Relaxed structures: GaAs0.4375Sb0.5625/In0.25Al0.75As on InP(001)

Each layer is strained to the substrate's lattice, and an alloy is one quasirandom cell.

A superlattice of the two layers (Al17As33Ga24In7Sb15), relaxed in r2SCAN:
96
Lattice="8.3226 0 0 0 8.3226 0 0 0 34.7175" pbc="T T T"
Ga 0.031 0.004 0.738
Ga 4.211 4.128 0.744
Ga 8.272 4.164 0.651
Ga 4.122 0.036 0.789
As 2.058 0.034 2.158
Sb 2.051 4.147 2.172
Sb 6.261 0.02 2.314
Sb 6.276 4.14 2.319
Ga 2.073 6.349 3.583
Ga 2.009 1.997 3.676
Ga 6.245 6.244 3.831
Ga 6.354 2.077 3.907
As 0.094 2.063 5.236
Sb 4.107 2.067 5.265
Sb 0.08 6.256 5.261
Sb 4.078 6.258 5.261
Ga 0.112 0.111 6.717
Ga 0.122 4.049 6.703
Ga 4.045 0.003 6.837
Ga 4.029 4.16 6.819
As 2.038 0.032 8.23
Sb 6.277 0.032 8.203
As 2.037 4.129 8.238
Sb 6.272 4.131 8.216
Ga 2.065 2.075 9.643
Ga 1.984 6.247 9.55
Ga 6.367 6.261 9.722
Ga 6.247 2.061 9.815
As 4.104 2.047 11.07
As 0.052 2.068 11.093
As 0.07 6.266 11.09
Sb 4.121 6.266 11.086
Ga 0.046 4.165 12.408
Ga 0.113 0.011 12.499
Ga 4.127 4.039 12.467
Ga 4.04 0.115 12.594
Sb 6.259 4.125 13.939
Sb 6.269 0.045 13.985
As 2.044 0.056 14.049
Sb 2.072 4.144 14.029
Ga 6.21 6.232 15.449
Ga 2.104 6.347 15.444
Ga 1.986 2.021 15.566
Ga 6.352 2.102 15.579
Sb 4.177 2.062 17.043
As 8.321 2.155 17.016
Sb 8.31 6.168 16.954
Sb 4.169 6.265 17.055
Al 8.3 4.072 18.54
In 8.262 0.065 18.565
Al 4.178 4.15 18.621
Al 4.211 0.011 18.667
As 2.057 4.136 19.866
As 2.15 0.01 19.954
As 6.259 4.132 20.011
As 6.167 0.016 20.148
In 2.069 6.215 21.449
Al 6.245 6.212 21.417
In 2.09 2.095 21.49
Al 6.23 2.1 21.483
As 8.221 2.081 22.938
As 4.275 6.222 22.879
As 8.202 6.234 22.894
As 4.261 2.088 22.954
Al 4.204 4.18 24.247
Al 4.209 8.293 24.246
Al 8.272 4.175 24.257
Al 8.273 8.302 24.256
As 2.089 4.259 25.511
As 2.082 8.221 25.534
As 6.224 4.162 25.646
As 6.239 8.317 25.67
In 2.103 2.093 26.997
Al 6.226 2.094 26.999
Al 2.098 6.223 26.987
Al 6.228 6.225 26.998
As 8.312 6.139 28.302
As 8.212 2.177 28.402
As 4.177 6.237 28.385
As 4.278 2.082 28.48
Al 4.213 4.181 29.791
Al 8.264 4.186 29.797
Al 4.211 8.301 29.779
In 8.264 8.291 29.795
As 2.081 4.172 31.02
As 2.184 8.314 31.113
As 6.232 4.188 31.266
As 6.127 8.301 31.32
In 2.095 2.108 32.606
Al 6.22 2.079 32.63
In 2.122 6.217 32.64
Al 6.211 6.247 32.684
As 8.23 2.063 34.049
As 4.248 2.082 34.095
As 8.243 6.266 34.064
As 4.252 6.242 34.168
